Relaxed structures from a DFT study of F at the (11-22)[1-100] symmetric tilt grain boundary in hcp Ru

They can include metastable forms and reference structures, such as a clean host or a free molecule. Learned potentials proposed many of the starting structures, and made any amorphous part.

A periodic cell (FRu175), relaxed in r2SCAN with the first 24 atoms held:
176
Lattice="9.3673 5.0477 0 0 10.0955 0 0 0 25.3809" pbc="T T T"
Ru 0.763 2.331 0
Ru 1.579 4.855 0
Ru 6.263 4.855 0
Ru 0.763 7.378 0
Ru 5.446 7.378 0
Ru 1.579 9.902 0
Ru 6.263 9.902 0
Ru 5.446 12.426 0
Ru 3.11 3.063 1.249
Ru 3.916 5.587 1.249
Ru 8.599 5.587 1.249
Ru 3.11 8.111 1.249
Ru 7.793 8.111 1.249
Ru 3.916 10.635 1.249
Ru 8.599 10.635 1.249
Ru 7.793 13.159 1.249
Ru 3.11 3.063 24.132
Ru 3.916 5.587 24.132
Ru 8.599 5.587 24.132
Ru 3.11 8.111 24.132
Ru 7.793 8.111 24.132
Ru 3.916 10.635 24.132
Ru 8.599 10.635 24.132
Ru 7.793 13.159 24.132
Ru 1.578 1.25 2.323
Ru 0.761 3.774 2.325
Ru 5.446 3.773 2.327
Ru 1.579 6.296 2.324
Ru 6.263 6.297 2.324
Ru 0.762 8.82 2.326
Ru 5.445 8.819 2.326
Ru 6.262 11.344 2.322
Ru 3.117 4.498 3.508
Ru 7.801 4.496 3.505
Ru 3.904 7.021 3.509
Ru 8.591 7.02 3.503
Ru 3.116 9.544 3.509
Ru 7.801 9.544 3.506
Ru 3.905 12.068 3.505
Ru 8.589 12.069 3.507
Ru 1.56 2.689 4.626
Ru 0.78 5.219 4.625
Ru 5.461 5.218 4.626
Ru 1.56 7.743 4.623
Ru 6.239 7.74 4.626
Ru 0.783 10.266 4.628
Ru 5.464 10.265 4.626
Ru 6.245 12.789 4.626
Ru 3.903 3.429 5.789
Ru 3.119 5.946 5.794
Ru 7.802 5.954 5.781
Ru 3.901 8.478 5.781
Ru 8.586 8.478 5.784
Ru 3.12 11.009 5.783
Ru 7.802 11.003 5.786
Ru 8.588 13.527 5.778
Ru 0.772 1.623 6.902
Ru 1.556 4.14 6.914
Ru 6.245 4.138 6.907
Ru 0.778 6.668 6.91
Ru 5.464 6.665 6.914
Ru 1.556 9.196 6.93
Ru 6.244 9.191 6.909
Ru 5.46 11.716 6.911
Ru 3.116 2.349 8.083
Ru 3.894 4.876 8.073
Ru 8.58 4.881 8.068
Ru 3.125 7.407 8.067
Ru 7.802 7.408 8.05
Ru 3.902 9.929 8.064
Ru 8.588 9.923 8.063
Ru 7.802 12.439 8.071
Ru 0.795 3.085 9.202
Ru 5.463 3.084 9.195
Ru 1.569 5.6 9.188
Ru 6.278 5.602 9.201
Ru 0.773 8.128 9.191
Ru 5.457 8.126 9.186
Ru 1.574 10.647 9.169
Ru 6.226 10.651 9.202
Ru 8.557 6.29 10.312
Ru 3.087 3.81 10.362
Ru 3.909 6.311 10.359
Ru 3.105 8.849 10.372
Ru 7.8 8.842 10.355
Ru 3.91 11.38 10.36
Ru 8.608 11.362 10.374
Ru 7.793 13.877 10.364
Ru 0.756 4.532 11.411
Ru 5.449 4.513 11.446
Ru 1.567 7.04 11.439
Ru 6.255 7.041 11.438
Ru 5.447 9.552 11.439
Ru 6.258 12.082 11.444
Ru 0.814 9.562 11.453
F 1.023 1.99 11.908
Ru 3.952 2.699 12.711
Ru 3.107 5.226 12.673
Ru 7.78 5.241 12.679
Ru 3.925 7.754 12.697
Ru 8.538 7.777 12.729
Ru 3.148 10.272 12.698
Ru 7.769 10.291 12.7
Ru 8.597 12.812 12.692
Ru 1.626 1.972 13.917
Ru 0.783 4.507 13.925
Ru 5.464 4.509 13.938
Ru 1.578 7.029 13.939
Ru 6.268 7.04 13.94
Ru 0.785 9.549 13.928
Ru 5.442 9.558 13.943
Ru 6.264 12.083 13.947
Ru 3.116 3.801 15.008
Ru 3.92 6.314 15.014
Ru 8.595 6.313 15.019
Ru 3.108 8.831 15.021
Ru 7.791 8.842 15.016
Ru 3.918 11.371 15.013
Ru 8.607 11.366 15.013
Ru 7.795 13.89 15.021
Ru 0.796 3.059 16.168
Ru 5.465 3.077 16.199
Ru 1.57 5.594 16.192
Ru 6.26 5.596 16.192
Ru 0.783 8.122 16.198
Ru 5.463 8.12 16.196
Ru 6.259 10.643 16.199
Ru 1.574 10.652 16.183
Ru 3.127 2.357 17.314
Ru 3.906 4.878 17.312
Ru 8.592 4.877 17.312
Ru 3.127 7.402 17.311
Ru 7.813 7.403 17.316
Ru 3.909 9.927 17.316
Ru 8.596 9.922 17.311
Ru 7.812 12.452 17.315
Ru 0.785 1.615 18.468
Ru 1.563 4.14 18.47
Ru 6.252 4.142 18.476
Ru 0.785 6.665 18.473
Ru 5.468 6.663 18.471
Ru 1.569 9.187 18.474
Ru 6.251 9.187 18.474
Ru 5.468 11.711 18.474
Ru 3.91 3.428 19.597
Ru 3.124 5.951 19.596
Ru 7.811 5.952 19.596
Ru 3.91 8.474 19.595
Ru 8.594 8.476 19.595
Ru 3.126 11.001 19.596
Ru 7.81 11 19.596
Ru 8.593 13.523 19.595
Ru 1.564 2.691 20.756
Ru 0.784 5.215 20.755
Ru 5.467 5.214 20.756
Ru 1.565 7.739 20.759
Ru 6.248 7.738 20.758
Ru 0.784 10.261 20.754
Ru 5.467 10.262 20.757
Ru 6.248 12.786 20.758
Ru 3.121 4.496 21.874
Ru 7.805 4.496 21.874
Ru 3.91 7.019 21.876
Ru 8.595 7.019 21.875
Ru 3.121 9.544 21.875
Ru 7.805 9.544 21.874
Ru 3.909 12.067 21.874
Ru 8.594 12.065 21.875
Ru 1.581 1.25 23.056
Ru 0.764 3.771 23.056
Ru 5.447 3.773 23.055
Ru 1.581 6.298 23.057
Ru 6.265 6.298 23.056
Ru 0.763 8.821 23.056
Ru 5.446 8.819 23.055
Ru 6.264 11.345 23.057

A slab (FRu176, net moment 0.2 μB), relaxed in r2SCAN with the first 24 atoms held:
177
Lattice="9.3673 5.0477 0 0 10.0955 0 0 0 36.82" pbc="T T F"
Ru 3.11 3.058 16.586
Ru 3.917 5.582 16.586
Ru 8.601 5.582 16.586
Ru 3.11 8.106 16.586
Ru 7.793 8.106 16.586
Ru 3.917 10.629 16.586
Ru 8.601 10.63 16.586
Ru 7.793 13.153 16.586
Ru 0.765 2.327 17.836
Ru 1.579 4.851 17.836
Ru 6.262 4.851 17.836
Ru 0.765 7.375 17.836
Ru 5.448 7.375 17.836
Ru 1.579 9.899 17.836
Ru 6.262 9.899 17.836
Ru 5.448 12.423 17.836
Ru 3.112 3.066 19.086
Ru 3.915 5.59 19.086
Ru 8.599 5.59 19.086
Ru 3.112 8.114 19.086
Ru 7.795 8.114 19.086
Ru 3.915 10.637 19.086
Ru 8.599 10.637 19.086
Ru 7.795 13.161 19.086
Ru 1.539 1.993 6.497
Ru 0.804 4.513 6.497
Ru 5.488 4.513 6.497
Ru 1.539 7.041 6.497
Ru 6.223 7.041 6.497
Ru 0.804 9.56 6.497
Ru 5.488 9.56 6.497
Ru 6.223 12.089 6.497
Ru 3.142 3.807 7.472
Ru 3.887 6.331 7.471
Ru 8.57 6.331 7.471
Ru 3.142 8.855 7.472
Ru 7.825 8.855 7.472
Ru 3.887 11.379 7.471
Ru 8.57 11.379 7.471
Ru 7.825 13.903 7.472
Ru 0.764 3.061 8.644
Ru 5.447 3.061 8.644
Ru 1.58 5.585 8.643
Ru 6.264 5.585 8.643
Ru 0.764 8.108 8.644
Ru 5.447 8.108 8.644
Ru 1.58 10.633 8.643
Ru 6.264 10.633 8.643
Ru 3.132 2.359 9.762
Ru 3.895 4.882 9.761
Ru 8.579 4.882 9.761
Ru 3.132 7.407 9.762
Ru 7.815 7.407 9.762
Ru 3.895 9.93 9.761
Ru 8.579 9.93 9.761
Ru 7.815 12.454 9.762
Ru 0.779 1.607 10.931
Ru 1.565 4.131 10.931
Ru 6.249 4.131 10.931
Ru 0.779 6.655 10.931
Ru 5.463 6.655 10.931
Ru 1.565 9.179 10.931
Ru 6.249 9.178 10.931
Ru 5.463 11.703 10.931
Ru 3.905 3.428 12.053
Ru 3.122 5.951 12.051
Ru 7.806 5.951 12.052
Ru 3.905 8.475 12.053
Ru 8.589 8.475 12.053
Ru 3.122 10.999 12.051
Ru 7.806 10.999 12.051
Ru 8.589 13.523 12.053
Ru 1.561 2.684 13.21
Ru 0.783 5.208 13.21
Ru 5.466 5.208 13.21
Ru 1.561 7.731 13.21
Ru 6.245 7.731 13.21
Ru 0.783 10.256 13.21
Ru 5.466 10.256 13.21
Ru 6.245 12.779 13.21
Ru 3.119 4.49 14.332
Ru 7.803 4.49 14.332
Ru 3.91 7.013 14.332
Ru 8.593 7.013 14.333
Ru 3.119 9.537 14.331
Ru 7.803 9.538 14.331
Ru 3.91 12.06 14.333
Ru 8.593 12.06 14.333
Ru 1.579 1.245 15.513
Ru 0.765 3.768 15.511
Ru 5.448 3.768 15.511
Ru 1.58 6.293 15.513
Ru 6.263 6.293 15.513
Ru 0.765 8.815 15.511
Ru 5.448 8.816 15.511
Ru 6.263 11.34 15.513
Ru 1.581 1.254 20.162
Ru 0.762 3.777 20.164
Ru 5.446 3.777 20.164
Ru 1.581 6.302 20.163
Ru 6.264 6.302 20.163
Ru 0.762 8.825 20.164
Ru 5.446 8.825 20.164
Ru 6.264 11.349 20.162
Ru 3.121 4.497 21.345
Ru 7.805 4.497 21.344
Ru 3.908 7.02 21.341
Ru 8.591 7.02 21.343
Ru 3.122 9.546 21.345
Ru 7.804 9.545 21.344
Ru 3.908 12.069 21.343
Ru 8.592 12.069 21.342
Ru 1.563 2.693 22.461
Ru 0.782 5.218 22.462
Ru 5.467 5.218 22.461
Ru 1.563 7.74 22.461
Ru 6.247 7.74 22.461
Ru 0.782 10.265 22.462
Ru 5.466 10.266 22.461
Ru 6.247 12.788 22.46
Ru 3.906 3.428 23.619
Ru 3.122 5.952 23.62
Ru 7.806 5.951 23.621
Ru 3.905 8.477 23.621
Ru 8.591 8.475 23.619
Ru 3.12 10.999 23.618
Ru 7.806 10.999 23.62
Ru 8.59 13.522 23.619
Ru 0.784 1.63 24.755
Ru 1.56 4.152 24.752
Ru 6.243 4.155 24.754
Ru 0.785 6.678 24.754
Ru 5.468 6.678 24.754
Ru 1.56 9.202 24.752
Ru 6.245 9.202 24.752
Ru 5.468 11.727 24.751
Ru 3.119 2.346 25.896
Ru 3.905 4.87 25.894
Ru 8.591 4.867 25.892
Ru 3.12 7.388 25.895
Ru 7.807 7.392 25.893
Ru 3.909 9.915 25.878
Ru 8.592 9.916 25.89
Ru 7.803 12.441 25.889
Ru 1.557 5.611 27.05
Ru 0.791 8.139 27.05
Ru 5.473 8.143 27.045
Ru 6.237 10.664 27.048
Ru 0.793 3.09 27.052
Ru 5.471 3.091 27.054
Ru 6.239 5.619 27.055
Ru 1.555 10.661 27.055
Ru 3.119 3.793 28.19
Ru 3.914 6.319 28.17
Ru 8.614 6.319 28.178
Ru 3.106 8.845 28.162
Ru 7.788 8.844 28.171
Ru 3.921 11.368 28.168
Ru 8.598 11.375 28.173
Ru 7.784 13.889 28.177
Ru 1.552 2.011 29.342
Ru 0.782 4.541 29.329
Ru 5.493 4.55 29.314
Ru 1.552 7.027 29.339
Ru 6.231 7.058 29.335
Ru 0.805 9.575 29.343
Ru 5.488 9.588 29.339
Ru 6.207 12.114 29.341
Ru 7.839 5.254 30.32
Ru 3.879 7.795 30.311
Ru 8.563 7.781 30.324
Ru 3.157 10.292 30.309
Ru 7.824 10.296 30.318
Ru 8.566 12.824 30.323
Ru 3.877 2.715 30.374
Ru 3.1 5.263 30.369
F 3.589 4.024 31.973

A slab (FRu175, net moment 0.5 μB), relaxed in r2SCAN with the first 24 atoms held:
176
Lattice="9.3673 5.0477 0 0 10.0955 0 0 0 36.82" pbc="T T F"
Ru 3.11 3.058 16.586
Ru 3.917 5.582 16.586
Ru 8.601 5.582 16.586
Ru 3.11 8.106 16.586
Ru 7.793 8.106 16.586
Ru 3.917 10.629 16.586
Ru 8.601 10.63 16.586
Ru 7.793 13.153 16.586
Ru 0.765 2.327 17.836
Ru 1.579 4.851 17.836
Ru 6.262 4.851 17.836
Ru 0.765 7.375 17.836
Ru 5.448 7.375 17.836
Ru 1.579 9.899 17.836
Ru 6.262 9.899 17.836
Ru 5.448 12.423 17.836
Ru 3.112 3.066 19.086
Ru 3.915 5.59 19.086
Ru 8.599 5.59 19.086
Ru 3.112 8.114 19.086
Ru 7.795 8.114 19.086
Ru 3.915 10.637 19.086
Ru 8.599 10.637 19.086
Ru 7.795 13.161 19.086
Ru 1.54 1.993 6.497
Ru 0.804 4.513 6.497
Ru 5.488 4.513 6.497
Ru 1.54 7.041 6.497
Ru 6.223 7.041 6.497
Ru 0.804 9.561 6.497
Ru 5.488 9.56 6.497
Ru 6.223 12.089 6.497
Ru 3.142 3.807 7.472
Ru 3.887 6.331 7.471
Ru 8.571 6.331 7.471
Ru 3.142 8.855 7.472
Ru 7.825 8.855 7.472
Ru 3.887 11.379 7.471
Ru 8.57 11.379 7.471
Ru 7.825 13.903 7.472
Ru 0.764 3.061 8.644
Ru 5.447 3.061 8.644
Ru 1.58 5.585 8.643
Ru 6.264 5.585 8.643
Ru 0.764 8.108 8.644
Ru 5.447 8.108 8.644
Ru 1.58 10.633 8.643
Ru 6.264 10.633 8.643
Ru 3.132 2.359 9.762
Ru 3.895 4.883 9.761
Ru 8.579 4.883 9.761
Ru 3.132 7.407 9.762
Ru 7.815 7.407 9.762
Ru 3.895 9.93 9.761
Ru 8.579 9.93 9.761
Ru 7.815 12.454 9.762
Ru 0.779 1.607 10.931
Ru 1.565 4.131 10.931
Ru 6.249 4.131 10.931
Ru 0.779 6.655 10.931
Ru 5.463 6.655 10.931
Ru 1.565 9.179 10.931
Ru 6.249 9.179 10.931
Ru 5.463 11.703 10.931
Ru 3.905 3.428 12.053
Ru 3.122 5.952 12.051
Ru 7.806 5.951 12.051
Ru 3.906 8.475 12.053
Ru 8.589 8.475 12.052
Ru 3.122 10.999 12.051
Ru 7.806 10.999 12.051
Ru 8.589 13.523 12.052
Ru 1.561 2.684 13.21
Ru 0.783 5.208 13.21
Ru 5.466 5.208 13.21
Ru 1.561 7.732 13.21
Ru 6.245 7.731 13.21
Ru 0.783 10.256 13.21
Ru 5.466 10.256 13.21
Ru 6.245 12.779 13.21
Ru 3.119 4.49 14.332
Ru 7.803 4.49 14.331
Ru 3.91 7.013 14.333
Ru 8.593 7.013 14.333
Ru 3.119 9.538 14.331
Ru 7.803 9.538 14.331
Ru 3.91 12.06 14.332
Ru 8.593 12.06 14.332
Ru 1.579 1.245 15.513
Ru 0.765 3.768 15.511
Ru 5.448 3.768 15.511
Ru 1.58 6.293 15.513
Ru 6.263 6.293 15.513
Ru 0.765 8.816 15.511
Ru 5.448 8.816 15.511
Ru 6.263 11.341 15.513
Ru 1.58 1.254 20.162
Ru 0.762 3.777 20.163
Ru 5.446 3.776 20.164
Ru 1.581 6.302 20.161
Ru 6.265 6.301 20.162
Ru 0.762 8.824 20.165
Ru 5.447 8.825 20.163
Ru 6.265 11.35 20.163
Ru 3.121 4.499 21.344
Ru 7.805 4.497 21.343
Ru 3.909 7.02 21.343
Ru 8.592 7.02 21.342
Ru 3.121 9.546 21.345
Ru 7.803 9.544 21.343
Ru 3.908 12.069 21.342
Ru 8.592 12.067 21.341
Ru 1.565 2.693 22.459
Ru 0.783 5.217 22.461
Ru 5.466 5.218 22.462
Ru 1.563 7.741 22.462
Ru 6.244 7.74 22.464
Ru 0.783 10.266 22.461
Ru 5.467 10.263 22.463
Ru 6.247 12.788 22.461
Ru 3.908 3.424 23.621
Ru 3.123 5.951 23.619
Ru 7.804 5.951 23.62
Ru 3.906 8.483 23.618
Ru 8.59 8.475 23.62
Ru 3.123 11.003 23.625
Ru 7.806 10.999 23.619
Ru 8.592 13.522 23.618
Ru 1.562 9.201 24.75
Ru 6.246 9.198 24.745
Ru 5.468 11.729 24.747
Ru 0.785 1.628 24.751
Ru 1.56 4.151 24.752
Ru 6.242 4.152 24.756
Ru 0.784 6.677 24.754
Ru 5.466 6.668 24.763
Ru 3.119 2.348 25.894
Ru 3.901 4.872 25.899
Ru 8.593 4.864 25.89
Ru 3.124 7.394 25.892
Ru 7.811 7.394 25.894
Ru 3.906 9.926 25.906
Ru 8.594 9.917 25.888
Ru 7.805 12.44 25.885
Ru 0.792 3.087 27.04
Ru 1.566 5.607 27.043
Ru 0.792 8.123 27.047
Ru 5.477 8.143 27.037
Ru 6.235 10.666 27.042
Ru 5.456 3.091 27.052
Ru 6.24 5.612 27.063
Ru 1.558 10.663 27.055
Ru 3.128 3.809 28.216
Ru 3.909 6.307 28.179
Ru 8.63 6.321 28.179
Ru 3.118 8.842 28.17
Ru 7.787 8.84 28.169
Ru 3.928 11.375 28.183
Ru 8.579 11.382 28.187
Ru 7.797 13.909 28.173
Ru 1.508 1.995 29.321
Ru 0.794 4.537 29.308
Ru 5.485 4.538 29.276
Ru 1.561 7.021 29.325
Ru 6.225 7.065 29.328
Ru 0.802 9.565 29.339
Ru 5.507 9.594 29.339
Ru 6.272 12.085 29.277
Ru 3.055 5.217 30.339
Ru 7.837 5.254 30.323
Ru 3.905 7.786 30.295
Ru 8.564 7.778 30.323
Ru 3.134 10.292 30.285
Ru 7.839 10.287 30.332
Ru 8.57 12.83 30.327
F 3.587 4.898 32.11

A slab (FRu175, net moment 1 μB), relaxed in r2SCAN with the first 24 atoms held:
176
Lattice="9.3673 5.0477 0 0 10.0955 0 0 0 36.82" pbc="T T F"
Ru 3.11 3.058 16.586
Ru 3.917 5.582 16.586
Ru 8.601 5.582 16.586
Ru 3.11 8.106 16.586
Ru 7.793 8.106 16.586
Ru 3.917 10.629 16.586
Ru 8.601 10.63 16.586
Ru 7.793 13.153 16.586
Ru 0.765 2.327 17.836
Ru 1.579 4.851 17.836
Ru 6.262 4.851 17.836
Ru 0.765 7.375 17.836
Ru 5.448 7.375 17.836
Ru 1.579 9.899 17.836
Ru 6.262 9.899 17.836
Ru 5.448 12.423 17.836
Ru 3.112 3.066 19.086
Ru 3.915 5.59 19.086
Ru 8.599 5.59 19.086
Ru 3.112 8.114 19.086
Ru 7.795 8.114 19.086
Ru 3.915 10.637 19.086
Ru 8.599 10.637 19.086
Ru 7.795 13.161 19.086
F 2.235 3.534 5.477
Ru 1.504 1.959 6.482
Ru 5.53 4.534 6.494
Ru 6.231 7.045 6.487
Ru 1.559 7.061 6.51
Ru 0.79 9.59 6.536
Ru 5.484 9.566 6.499
Ru 6.236 12.08 6.488
Ru 3.182 3.794 7.463
Ru 3.906 6.345 7.499
Ru 8.574 6.344 7.469
Ru 3.138 8.827 7.479
Ru 7.79 8.843 7.54
Ru 3.876 11.337 7.487
Ru 8.587 11.375 7.526
Ru 7.839 13.903 7.478
Ru 0.754 3.058 8.634
Ru 5.413 3.058 8.616
Ru 1.563 5.595 8.616
Ru 6.267 5.586 8.647
Ru 5.481 8.12 8.637
Ru 6.25 10.657 8.645
Ru 0.765 8.099 8.661
Ru 1.584 10.626 8.668
Ru 3.89 4.871 9.744
Ru 3.126 2.367 9.753
Ru 8.581 4.879 9.774
Ru 3.126 7.396 9.769
Ru 7.817 7.409 9.768
Ru 3.894 9.919 9.769
Ru 8.597 9.925 9.766
Ru 7.814 12.45 9.753
Ru 0.783 1.617 10.918
Ru 1.565 4.136 10.918
Ru 6.241 4.129 10.918
Ru 0.787 6.656 10.926
Ru 5.46 6.657 10.932
Ru 1.566 9.178 10.943
Ru 6.252 9.181 10.94
Ru 5.461 11.701 10.932
Ru 3.906 3.427 12.049
Ru 7.808 10.998 12.05
Ru 8.59 13.51 12.044
Ru 7.803 5.945 12.057
Ru 3.123 5.951 12.052
Ru 3.908 8.475 12.055
Ru 8.589 8.476 12.062
Ru 3.12 11 12.058
Ru 1.561 2.688 13.208
Ru 0.783 5.205 13.206
Ru 5.468 5.207 13.206
Ru 1.56 7.734 13.212
Ru 6.244 7.732 13.21
Ru 0.78 10.262 13.211
Ru 5.465 10.258 13.211
Ru 6.246 12.78 13.211
Ru 3.12 4.491 14.331
Ru 7.805 4.49 14.328
Ru 3.909 7.011 14.333
Ru 8.593 7.013 14.331
Ru 3.12 9.54 14.331
Ru 7.802 9.538 14.333
Ru 3.91 12.061 14.332
Ru 8.594 12.061 14.332
Ru 1.579 1.246 15.512
Ru 0.765 3.768 15.512
Ru 5.447 3.767 15.512
Ru 1.58 6.293 15.514
Ru 6.264 6.292 15.513
Ru 0.764 8.815 15.512
Ru 5.449 8.814 15.512
Ru 6.262 11.341 15.513
Ru 1.581 1.254 20.162
Ru 0.762 3.777 20.164
Ru 5.446 3.777 20.164
Ru 1.581 6.301 20.163
Ru 6.264 6.301 20.163
Ru 0.763 8.825 20.164
Ru 5.446 8.825 20.164
Ru 6.264 11.349 20.163
Ru 3.121 4.498 21.344
Ru 7.804 4.498 21.344
Ru 3.908 7.021 21.343
Ru 8.591 7.021 21.343
Ru 3.121 9.545 21.344
Ru 7.805 9.545 21.344
Ru 3.908 12.069 21.343
Ru 8.592 12.069 21.343
Ru 1.563 2.693 22.461
Ru 0.782 5.217 22.462
Ru 5.466 5.217 22.462
Ru 1.563 7.741 22.461
Ru 6.247 7.74 22.461
Ru 0.782 10.265 22.462
Ru 5.466 10.265 22.462
Ru 6.247 12.788 22.461
Ru 3.906 3.427 23.619
Ru 3.122 5.951 23.62
Ru 7.806 5.951 23.62
Ru 3.906 8.475 23.619
Ru 8.59 8.475 23.619
Ru 3.122 10.999 23.62
Ru 7.806 10.999 23.62
Ru 8.59 13.523 23.619
Ru 0.784 1.631 24.755
Ru 1.559 4.155 24.754
Ru 6.243 4.155 24.754
Ru 0.784 6.679 24.755
Ru 5.467 6.679 24.755
Ru 1.56 9.203 24.754
Ru 6.243 9.202 24.754
Ru 5.467 11.727 24.755
Ru 3.12 2.345 25.89
Ru 3.908 4.868 25.89
Ru 8.592 4.868 25.89
Ru 3.12 7.392 25.89
Ru 7.804 7.392 25.89
Ru 3.908 9.916 25.89
Ru 8.591 9.916 25.89
Ru 7.804 12.44 25.89
Ru 0.791 3.091 27.051
Ru 5.474 3.091 27.051
Ru 1.554 5.615 27.053
Ru 6.237 5.615 27.053
Ru 0.791 8.139 27.051
Ru 5.474 8.139 27.051
Ru 1.554 10.663 27.053
Ru 6.238 10.663 27.053
Ru 3.105 3.794 28.172
Ru 3.923 6.319 28.173
Ru 8.606 6.319 28.173
Ru 3.105 8.842 28.172
Ru 7.789 8.842 28.172
Ru 3.923 11.366 28.173
Ru 8.606 11.367 28.173
Ru 7.789 13.89 28.172
Ru 1.546 2.014 29.344
Ru 0.8 4.538 29.343
Ru 5.484 4.538 29.343
Ru 1.546 7.061 29.344
Ru 6.229 7.061 29.344
Ru 0.8 9.586 29.343
Ru 5.484 9.586 29.343
Ru 6.229 12.109 29.344
Ru 3.881 2.729 30.32
Ru 3.148 5.249 30.32
Ru 7.831 5.249 30.32
Ru 3.881 7.777 30.32
Ru 8.564 7.777 30.32
Ru 3.148 10.297 30.32
Ru 7.832 10.297 30.32
Ru 8.564 12.825 30.32
